Relaxed structures: amorphous Sb27As17Ge12Se44

A learned potential made each cell by melting and quenching, and DFT then relaxed it at 0 K.

A cell of the glass, with its volume free (17 As, 12 Ge, 27 Sb and 44 Se atoms), relaxed in r2SCAN+rVV10:
100
Lattice="14.3984 0 0 0 14.3984 0 0 0 14.3984" pbc="T T T"
Se 8.014 8.573 0.212
Ge 5.918 7.292 0.379
Se 13.561 4.911 0.516
Se 1.155 8.328 0.634
Sb 7.982 0.933 0.869
Se 11.97 1.741 0.906
Se 12.241 10.632 0.868
Ge 13.404 7.288 0.953
Sb 6.212 12.033 1.285
As 8.169 3.533 1.486
Sb 0.156 11.642 1.55
Se 8.706 11.998 1.748
Se 5.728 0.224 1.83
Se 1.315 2.086 2.249
Ge 9.098 8.679 2.345
Sb 4.652 4.213 2.479
Se 9.794 6.355 2.531
Se 4.903 6.749 2.483
Ge 13.505 1.171 2.634
Sb 10.617 3.151 2.641
Se 3.465 9.87 2.818
As 1.819 8.124 2.96
Sb 11.322 9.994 3.222
As 13.313 13.233 3.392
Sb 12.653 7.473 3.533
As 7.013 3.895 3.638
Se 9.597 1.011 3.838
Se 7.322 8.928 3.936
Se 0.072 9.372 4.105
Sb 3.383 12.882 4.362
As 12.979 2.361 4.748
Sb 8.433 6.094 4.747
As 3.194 10.393 5.224
As 5.528 11.29 5.22
As 0.613 13.391 5.227
Sb 6.409 0.137 5.347
Se 1.364 5.249 5.28
Sb 1.078 1.739 5.38
Sb 3.747 4.175 5.544
Se 9.13 11.86 5.598
Se 10.269 4.443 5.702
Ge 9.136 2.394 5.817
Sb 11.817 0.149 5.868
As 6.752 2.706 5.915
Ge 8.591 9.597 5.935
Se 10.508 8.198 5.966
As 3.886 0.318 6.236
Se 5.03 6.283 6.371
Ge 0.502 4.763 7.447
Se 12.838 5.984 7.37
Sb 7.916 13.26 7.55
As 5.822 11.561 7.63
Se 10.266 1.37 7.653
Sb 13.823 13.608 7.71
Se 0.506 2.417 7.925
Se 7.505 8.793 7.852
Se 12.305 11.442 7.859
Ge 9.344 6.998 7.998
As 1.524 8.036 8.041
Se 2.147 11.532 8.014
Sb 4.5 4.795 8.432
Sb 4.001 13.316 8.475
Sb 3.775 9.509 8.592
As 2.082 5.858 8.988
Se 6.777 1.07 9.437
Ge 12.768 6.926 9.595
As 14.374 8.832 9.752
Se 7.662 4.486 9.935
Se 10.639 7.88 9.995
Ge 11.454 12.013 9.989
Se 5.482 7.344 10.392
Se 9.171 11.766 10.391
Sb 10.032 3.533 10.504
Se 12.317 14.29 10.524
Sb 1.355 0.804 10.857
As 13.374 4.923 10.891
Se 3.91 10.755 10.885
Sb 8.816 0.845 11.145
Se 3.537 2.258 11.179
Sb 5.242 0.301 11.47
Sb 1.411 5.693 11.645
Sb 7.59 6.409 11.657
Se 1.126 8.236 11.75
Sb 5.967 9.528 11.819
Se 12.556 10.931 11.825
As 1.696 13.061 12.586
Ge 12.501 13.147 12.669
Se 0.324 2.247 12.771
Se 7.009 1.896 12.855
Se 10.107 4.321 13.003
Ge 12.238 5.472 13.006
Se 6.804 12.342 13.115
Sb 9.279 11.463 13.4
Se 6.094 5.286 13.508
Se 11.928 7.778 13.524
Se 10.467 13.757 13.725
Se 4.448 8.906 13.843
Se 3.289 14.095 14.055
Sb 2.475 2.238 14.243
As 14.327 13.727 14.15

A cell of the glass, with its volume free (17 As, 12 Ge, 27 Sb and 44 Se atoms), relaxed in r2SCAN+rVV10:
100
Lattice="14.4711 0 0 0 14.4711 0 0 0 14.4711" pbc="T T T"
Se 7.374 0.212 0.091
Se 7.805 4.336 0.099
Sb 3.757 12.67 0.279
As 6.778 7.708 0.381
Sb 1.502 6.442 0.459
Se 10.682 0.939 0.654
As 6.072 11.432 0.694
Se 11.641 11.372 0.665
Sb 13.932 12.655 0.658
Sb 5 0.749 1.078
As 4.964 9.235 1.118
Ge 12.589 7.549 1.198
Sb 10.13 4.595 1.309
Se 10.25 7.231 1.419
Se 3.115 4.743 1.665
Se 13.717 5.517 1.655
Se 1.746 0.726 2.095
Se 2.992 11.505 2.471
Se 9.042 12.284 2.597
Se 13.227 9.294 2.696
Ge 10.339 14.335 2.749
Se 2.32 8.208 3.11
Ge 3.378 6.152 3.605
As 6.944 12.979 3.647
Se 12.469 13.676 3.578
As 8.612 1.321 3.709
Se 9.183 5.068 3.715
Sb 1.666 13.262 3.835
Sb 1.168 2.629 3.861
Se 5.617 6.833 3.943
Sb 5.602 2.791 4.18
Sb 8.482 9.085 4.239
Se 12.202 3.071 4.294
Sb 0.057 7.787 4.374
Se 6.376 10.778 4.463
Ge 9.887 3.09 4.81
Sb 10.629 10.793 5.224
Se 3.795 14.061 5.161
As 8.115 14.195 5.545
Sb 12.384 0.867 5.644
Sb 6.641 5.092 5.562
Se 2.333 5.357 5.559
Se 0.923 9.932 5.627
Sb 3.28 2.87 5.804
Se 0.452 1.093 5.888
As 6.231 1.088 6.414
Se 8.311 7.719 6.375
Se 11.856 8.725 6.399
Sb 4.184 11.735 6.412
Ge 13.601 10.178 7.119
Se 13.016 12.479 7.091
Se 9.904 3.358 7.176
Se 9.221 11.386 7.359
Se 5.046 5.578 7.606
Se 2.094 12.474 8.174
Sb 6.116 12.806 8.174
Sb 7.801 2.265 8.302
Se 3.295 8.76 8.262
Sb 9.322 9.021 8.433
Sb 0.553 6.592 8.659
Se 1.659 4.22 8.904
Ge 6.644 4.587 9.043
As 13.023 1.659 9.075
Sb 10.073 14.421 9.1
Se 12.718 5.571 9.302
Se 14.037 9.573 9.38
Ge 3.934 13.66 9.403
Sb 12.23 12.499 9.579
Se 7.049 9.4 9.673
Se 2.935 1.311 9.832
Se 8.588 5.823 9.796
Sb 2.102 10.385 9.821
Ge 14.057 3.685 9.923
Ge 3.803 7.282 10.191
As 14.009 14.306 10.471
As 11.142 1.827 10.694
Se 8.283 13.464 10.706
Se 5.284 4.149 10.931
Se 1.376 7.261 11.164
Ge 7.745 7.639 11.161
Sb 5.949 1.724 11.55
As 10.505 10.305 11.503
Se 3.809 12.822 11.628
As 4.682 9.048 11.915
Ge 2.275 0.313 12.035
As 12.129 14.457 12.086
Se 14.21 3.716 12.327
Sb 1.993 4.946 12.377
As 9.695 8.216 12.58
As 5.874 7.032 12.667
Se 14.302 11.718 12.658
As 7.041 10.967 12.944
Sb 9.346 12.427 12.866
Ge 12.393 10.33 13.098
Sb 8.305 2.215 13.157
Se 4.036 1.96 13.386
Se 13.262 8.107 13.45
Se 3.262 8.984 13.852
As 8.441 9.433 14.285
Sb 13.184 0.933 14.377

A cell of the glass, with its volume free (17 As, 12 Ge, 27 Sb and 44 Se atoms), relaxed in r2SCAN+rVV10:
100
Lattice="14.4556 0 0 0 14.4556 0 0 0 14.4556" pbc="T T T"
Se 5.483 6.203 0.191
Sb 14.385 10.049 0.214
Sb 5.65 13.184 0.501
Se 3.264 12.191 0.685
Se 13.206 12.32 0.851
As 8.701 7.002 0.956
Sb 12.491 6.238 1.079
As 1.412 0.495 1.411
Se 5.29 1.183 1.456
Se 9.357 9.256 1.568
Ge 0.018 2.514 1.784
Se 2.732 8.53 1.893
Se 10.989 0.305 2.132
Se 1.026 4.678 2.134
Se 10.21 5.602 2.199
Sb 10.072 12.315 2.203
As 6.587 6.719 2.325
Se 12.96 8.406 2.516
Se 5.967 10.215 2.575
Se 6.787 4.349 2.792
Ge 3.369 0.976 2.865
Sb 3.452 10.748 2.932
Sb 0.235 13.042 2.882
As 7.738 13.291 3.065
Se 13.161 2.613 3.758
Sb 10.63 8.815 3.791
Sb 1.203 7.333 4.017
Sb 12.496 0.116 4.198
Se 3.192 2.875 4.23
As 11.481 11.369 4.314
As 6.545 11.605 4.441
Se 3.773 13.754 4.535
Sb 8.462 4.153 4.808
Se 8.378 0.301 4.859
Se 3.374 6.482 5.309
Se 8.126 9.976 5.291
Se 8.255 6.675 5.407
Se 1.161 9.493 5.464
Se 13.757 6.125 5.918
Ge 9.819 11.459 6.148
Sb 3.759 1.212 6.317
Sb 0.276 3.538 6.382
Se 6.707 3.368 6.597
Ge 2.91 8.348 6.693
As 8.204 13.252 6.738
Se 1.192 0.729 6.876
Se 12.293 2.785 6.949
Se 4.784 9.756 6.952
As 11.751 8.274 7.161
Ge 9.619 7.068 7.413
Sb 6.052 5.72 7.486
Sb 9.483 0.771 7.973
Sb 3.265 11.663 8.066
Se 4.966 13.537 8.097
Ge 14.418 6.561 8.207
As 10.466 10.184 8.198
Se 11.741 13.867 8.325
Se 3.911 4.522 8.48
Se 9.817 5.037 8.601
As 8.378 8.874 8.608
As 1.775 8.111 8.83
Ge 12.892 1.535 8.929
Se 0.495 4.334 8.952
Ge 0.937 0.988 9.351
As 12.365 7.332 9.425
Ge 7.624 5.208 9.641
Se 0.448 13.026 9.598
As 9.169 12.085 9.875
Sb 4.758 2.468 10.005
As 8.246 0.001 10.175
As 7.391 2.817 10.253
Sb 2.782 6.173 10.453
Se 11.43 2.471 10.645
Se 13.442 9.198 10.581
Se 3.645 11.027 10.578
As 9.6 8.239 10.702
Sb 6.008 12.038 10.799
Sb 11.592 12.688 10.867
Se 4.845 7.58 11.135
Sb 3.072 14.357 11.443
Ge 10.265 0.542 11.465
Ge 8.946 10.394 11.695
Sb 7.798 6.633 11.912
Se 4.23 3.727 12.202
Sb 0.468 13.22 12.214
As 5.528 14.129 12.432
Se 1.2 10.801 12.483
Sb 0.396 3.366 12.593
Se 9.481 4.737 12.68
Se 6.847 10.458 12.819
Ge 12.504 9.278 12.852
Sb 7.598 2.978 12.973
Se 11.552 7.145 13.236
Se 1.693 7.312 13.191
Se 10.758 11.007 13.176
Sb 2.772 1.88 13.501
Se 9.311 1.067 13.577
Sb 4.147 8.297 13.687
Se 13.057 2.693 14.337
Sb 2.195 4.931 14.276

A cell of the glass, with its volume free (17 As, 12 Ge, 27 Sb and 44 Se atoms), relaxed in r2SCAN+rVV10:
100
Lattice="14.1854 0 0 0 14.1854 0 0 0 14.1854" pbc="T T T"
Se 7.95 6.079 0.014
Ge 6.543 7.997 0.014
Se 4.537 4.493 0.536
Sb 13.482 13.623 0.726
Sb 3.744 2 0.772
Se 2.097 6.688 0.955
Se 3.185 12.961 1.123
Ge 10.288 12.242 1.199
Se 1.263 2.442 1.424
Sb 6.966 4.108 1.445
Sb 11.358 5.963 1.935
Se 13.234 8.54 1.93
Se 5.409 8.655 2.033
Ge 1.278 11.546 2.013
Se 10.156 3.563 2.187
Se 7.549 14.126 2.165
Se 11.391 14.172 2.159
Se 9.142 8.776 2.3
As 6.777 11.808 2.341
Ge 1 7.298 3.079
As 4.927 1.768 3.161
Se 13.516 5.066 3.19
Ge 9.056 11.053 3.282
Ge 3.863 13.704 3.296
Ge 7.219 7.886 3.436
Sb 3.848 5.603 3.562
Se 2.334 9.967 3.669
As 6.53 5.481 3.792
Sb 1.131 2.221 4.032
Sb 12.425 11.019 4.337
As 5.258 11.926 4.298
Se 1.76 13.871 4.412
Ge 9.802 3.809 4.525
As 3.566 3.099 4.703
Se 9.682 6.206 4.779
Se 7.923 2.498 5.162
Ge 0.661 10.274 5.364
Se 7.197 9.076 5.53
Se 12.5 13.312 5.579
Sb 12.753 5.417 5.663
As 6.053 13.757 5.725
Se 11.66 3.014 5.792
Se 3.994 6.903 5.86
Se 11.125 9.562 6.098
Se 0.472 8.017 6.261
As 8.348 13.041 6.332
Se 0.95 4.695 6.509
Sb 5.88 5.395 6.794
As 8.961 1.188 6.934
Sb 8.284 7.161 6.932
Sb 3.862 10.684 7.179
As 1.399 11.777 7.205
Sb 0.091 2.453 7.507
Ge 12.816 8.736 7.622
Sb 2.689 1.089 7.758
Sb 11.706 12.398 7.849
As 5.073 12.994 7.916
As 6.912 1.643 8.235
Se 3.758 3.339 8.501
As 7.437 12.347 8.575
As 11.629 6.789 8.691
Sb 13.854 10.755 9.006
Se 12.97 0.218 9.082
Se 7.657 3.721 9.119
Sb 2.524 6.199 9.207
Se 5.123 6.397 9.242
Sb 10.261 3.118 9.363
Sb 4.433 9.564 9.808
As 13.343 3.465 9.941
As 7.454 0.15 10.121
As 13.447 5.917 10.204
Se 10.076 10.392 10.185
Se 2.072 8.604 10.303
As 9.856 0.651 10.445
Ge 10.379 8.068 10.443
Sb 1.614 0.896 10.493
Se 8.127 7.289 10.455
Sb 7.546 9.811 10.862
Sb 4.711 3.462 10.952
Sb 12.735 13.014 11.341
Se 4.329 11.664 11.356
Se 3.98 1.084 11.586
Se 9.942 4.344 11.694
Se 2.587 5.083 11.702
Se 1.138 12.812 11.69
Ge 11.925 5.643 12.145
Sb 0.659 3.307 12.196
Se 11.157 7.812 12.676
Se 4.69 7.938 12.712
Se 12.66 1.005 12.811
Sb 9.762 1.556 12.999
Se 7.073 2.059 13.033
Se 9.21 13.027 13.187
Se 7.949 9.813 13.483
Sb 4.251 10.402 13.648
Sb 0.298 7.958 13.907
Se 1.578 10.358 13.92
Sb 6.751 13.822 13.898
Se 13.046 4.889 14.049
Se 12.278 11.422 14.129

A cell of the glass, with its volume free (17 As, 12 Ge, 27 Sb and 44 Se atoms), relaxed in r2SCAN+rVV10:
100
Lattice="14.3904 0 0 0 14.3904 0 0 0 14.3904" pbc="T T T"
As 9.944 13.508 0.169
Se 0.476 2.952 0.301
Se 0.9 6.715 0.258
Ge 3.263 6.975 0.597
As 4.047 10.751 0.706
Ge 1.659 11.391 0.782
Sb 7.73 11.994 0.763
As 9.234 1.208 1.224
As 11.645 1.906 1.229
Se 9.341 5.173 1.43
Se 6.277 14.059 1.369
Se 0.223 9.754 1.692
Se 4.032 5.086 1.93
Se 11.702 12.896 1.852
As 3.972 8.753 2.11
Se 1.889 13.393 2.127
Sb 0.827 4.782 2.168
Sb 7.336 3.844 2.392
Ge 11.178 3.998 2.465
Se 12.77 5.724 2.48
Sb 11.139 10.121 2.798
Se 4.651 1.861 3.093
As 3.682 12.205 3.176
Ge 1.853 9.177 3.321
As 11.679 0.284 3.489
As 9.251 0.252 3.569
As 8.812 11.279 3.621
Se 7.432 9.32 3.675
Sb 5.604 13.963 3.897
Se 1.095 2.295 4.068
Sb 4.092 6.475 4.18
Se 10.643 7.838 4.231
Ge 8.726 2.53 4.307
Se 7.071 5.708 4.316
Se 1.416 7.023 4.322
Se 12.681 10.952 4.72
Se 10.65 3.819 4.787
Ge 3.249 2.219 4.957
Sb 2.235 11.084 5.197
Se 4.412 9.721 5.57
Sb 12.857 8.515 5.748
Sb 8.744 8.654 5.878
Sb 13.512 2.143 6.026
As 9.586 11.228 5.999
Se 3.864 4.375 6.053
Ge 6.372 4.451 6.215
As 14.164 13.942 6.162
Se 7.36 2.298 6.271
Se 3.765 0.51 6.453
Sb 7.316 12.166 7.066
As 10.523 14.214 7.136
Se 13.315 5.71 7.299
Se 0.847 9.335 7.361
As 12.534 12.901 7.731
Se 11.16 2.055 7.83
Se 6.857 5.979 7.947
Sb 1.395 6.782 7.861
Se 11.47 9.076 7.87
Ge 4.505 10.029 7.91
Se 0.747 2.712 8.007
Sb 1.658 0.228 8.121
Se 6.878 9.907 8.278
Se 3.566 11.993 8.615
Sb 8.81 13.595 9.162
Sb 12.359 7.009 9.316
Se 3.78 8.186 9.265
Ge 3.438 2.092 9.77
Se 7.596 2.865 9.795
As 13.485 13.822 9.776
Sb 12.628 1.931 9.985
Se 3.929 4.487 10.04
Ge 6.263 4.847 10.04
Sb 1.615 9.638 10.07
Se 10.187 11.609 10.109
As 0.49 7.168 10.362
Se 8.756 7.79 10.587
Se 4.836 0.629 11.192
Se 1.373 2.086 11.308
Sb 5.871 10.753 11.337
Se 10.615 1.16 11.527
Sb 11.854 12.887 11.73
Sb 10.952 8.632 11.779
Sb 12.506 4.819 11.877
Se 2.565 12.832 11.856
Se 13.582 10.645 11.951
Sb 7.028 1.683 12.055
Sb 7.721 5.354 12.323
Ge 7.553 8.915 12.372
Sb 3.559 9.553 12.646
Sb 1.001 4.567 12.715
As 4.362 7.01 12.82
Se 6.863 12.648 12.762
Ge 0.665 12.112 13.073
Sb 10.489 3.225 13.231
Sb 2.292 0.644 13.3
Se 6.026 3.643 13.41
Se 11.648 6.744 13.427
Se 9.446 9.648 13.697
Se 14.143 14.214 13.714
As 6.569 7.254 13.88

A cell of the glass, with its volume free (17 As, 12 Ge, 27 Sb and 44 Se atoms), relaxed in r2SCAN+rVV10:
100
Lattice="14.258 0 0 0 14.258 0 0 0 14.258" pbc="T T T"
As 8.414 8.49 0.065
Se 3.495 3.083 0.26
Se 7.816 11.934 0.337
Ge 4.552 9.808 0.618
Se 11.692 10.504 0.588
Se 7.36 3.583 0.737
Sb 11.41 5.818 0.912
Sb 7.254 0.096 1.174
Ge 6.516 5.787 1.272
Sb 13.542 12.236 1.431
As 11.568 14.066 1.426
As 13.152 1.741 1.69
Se 13.863 5.414 1.779
Se 3.033 8.472 1.885
Se 4.805 14.043 2.036
Se 8.36 7.102 2.16
Se 0.914 0.531 2.371
Se 5.723 10.732 2.488
Sb 4.462 3.041 2.712
Se 13.036 8.494 2.892
Se 4.904 5.571 3.032
Sb 9.684 1.942 3.331
Se 9.68 10.371 3.397
Se 10.503 4.506 3.458
Ge 3.804 9.882 3.646
Se 8.097 13.391 3.568
Se 2.119 3.751 3.795
Sb 13.066 4.104 3.9
Se 12.87 12.315 4.051
As 6.513 8.018 4.195
Ge 11.932 10.177 4.162
Se 2.166 11.426 4.34
Se 7.648 2.83 4.706
Sb 1.074 1.639 4.896
Ge 8.503 9.19 5.08
As 11.461 1.037 5.16
Sb 14.235 7.905 5.156
Sb 6.773 0.461 5.349
Se 3.415 0.758 5.621
As 9.782 7.186 5.628
Se 4.512 8.715 5.567
As 7.414 6.213 5.716
As 10.258 13.216 5.833
Se 13.073 5.747 5.952
Sb 2.887 5.53 6.291
Se 12.495 9.485 6.376
Sb 2.231 10.69 6.832
Se 8.024 10.724 6.816
As 11.523 2.436 7.151
Se 8.448 14.12 7.264
Sb 5.336 3.812 7.409
Se 0.751 12.789 7.471
Se 1.315 3.791 7.55
Ge 2.862 13.83 7.637
Sb 9.317 3.841 7.718
Se 4.349 11.979 7.741
Se 11.677 12.751 7.672
As 7.313 7.125 8.033
As 9.799 7.203 8.115
As 6.538 9.432 8.229
Se 3.599 7.223 8.262
Ge 3.201 3.027 8.809
As 10.236 9.52 8.773
Sb 11.024 0.599 9.082
Sb 7.37 2.277 9.174
Se 14.188 8.906 9.446
Se 3.086 0.793 9.637
Sb 5.273 5.744 9.601
Se 13.421 1.089 10.048
Se 12 5.68 9.959
Sb 1.187 6.516 10.071
Sb 10.426 3.667 10.374
Ge 11.987 8.975 10.498
Sb 8.137 9.607 10.453
Se 7.918 12.221 10.55
Se 3.146 4.213 10.883
Se 7.819 4.281 10.895
Se 12.103 11.417 10.951
As 4.31 9.019 11.078
Sb 0.476 11.257 11.348
Sb 3.761 11.547 11.298
As 13.615 5.54 11.768
Ge 2.34 7.917 12.068
Ge 12.989 0.707 12.353
Ge 6.349 12.075 12.435
Se 5.934 0.321 12.664
Sb 5.852 3.591 12.836
Se 8.877 6.783 12.877
Sb 12.615 7.69 12.917
Sb 10.204 11.49 12.977
As 5.977 8.937 13.052
Se 0.411 13.431 13.085
Sb 10.536 0.105 13.251
Ge 5.581 6.39 13.28
Sb 0.62 9.358 13.559
As 13.617 2.725 13.722
Se 3.186 6.347 13.67
Se 11.319 3.523 13.803
Se 3.137 11.527 13.892
Sb 3.656 0.402 14.048
